Cubic Mg4Co3PtSb4 from first principles

This crystal was modelled from MgRhSb (F-43m; itself a constructed crystal) by replacing Rh by Co, then replacing 25% of the Co by Pt in an ordered pattern.

Method
The geometry is from r2SCAN (our DFT code, 500 eV cutoff) under symmetry constraints. Values from the hybrid HSE06 (our DFT code) and PBEsol (our DFT code) follow a separate relaxation.

Computing times, on virtual CPUs of a shared AMD EPYC server
Method | k-points | One run
r2SCAN (our DFT code) | 5×5×5 | 34 s on 1 CPU
PBEsol (our DFT code) | 5×5×5 | 20 s on 1 CPU
r2SCAN+rVV10 (VASP) | 5×5×5 | not given
r2SCAN-L (VASP) | 5×5×5 | not given
HSE06 (our DFT code) | 5×5×5 | 66 s on 6 CPUs
HISS (our DFT code) | 5×5×5 | 67 s on 6 CPUs
PBEsol+DMFT (w2dynamics) | 6×6×6 | not given
One run is the wall time to compute the 12-atom cell from scratch, at fixed geometry with those k-points, plus any analysis of its bands, orbitals and charges, which differs between methods. DMFT's k-points and times are for primitive cells, which can have fewer atoms, and one run covers its bands and all the iterations of its loop.

The properties listed below are for a state with no moment on Co. HSE06 tends to make a metal's bands too wide and its moments too large, so a GGA is often nearer to measurement. The density of states is a broadened average over interpolated bands, and can be 20% or more from the value at the Fermi level itself.

Structure
The crystal is cubic (P-43m). Its primitive cell in POSCAR format:
Mg4Co3PtSb4
1.0
-6.0793 0 0
0 0 -6.0793
0 -6.0793 0
Mg Pt Co Sb
4 1 3 4
Direct
0.0022 0.0022 0.0022
0.0022 0.4978 0.4978
0.4978 0.0022 0.4978
0.4978 0.4978 0.0022
0.25 0.25 0.25
0.25 0.75 0.75
0.75 0.25 0.75
0.75 0.75 0.25
0.5147 0.5147 0.5147
0.5147 0.9853 0.9853
0.9853 0.5147 0.9853
0.9853 0.9853 0.5147

Stability
At 0 K, r2SCAN finds no imaginary vibration at the zone centre. Its r2SCAN energy of mixing from MgCoSb and MgPtSb in the F-43m structure is −3 meV/atom.

Properties
Formation energy (eV/atom): r2SCAN gives −0.282, HSE06 gives −0.201, PBEsol gives −0.317
Volume per atom (Å³): r2SCAN gives 18.72, HSE06 gives 18.50, PBEsol gives 18.50
Bulk modulus (GPa): HSE06 gives 100, PBEsol gives 100
Density of states within 0.4 eV of E_F (states/eV per atom): r2SCAN gives 0.73, HSE06 gives 0.53, PBEsol gives 0.75

It has no band gap in r2SCAN, and the states at the Fermi level are mainly Co d and Sb p. It has none in HSE06 or HISS either. Dynamical mean-field theory (PBEsol+DMFT in w2dynamics; U = 7.3 eV and J = 0.88 eV on Co d; a static U of 2 eV on Sb p) describes the paramagnet at 600 K. Such results depend on U and J, and some true Mott insulators stay metals. The paramagnet is a Fermi liquid. It has a mass enhancement of 1.5 and no large unscreened d moment.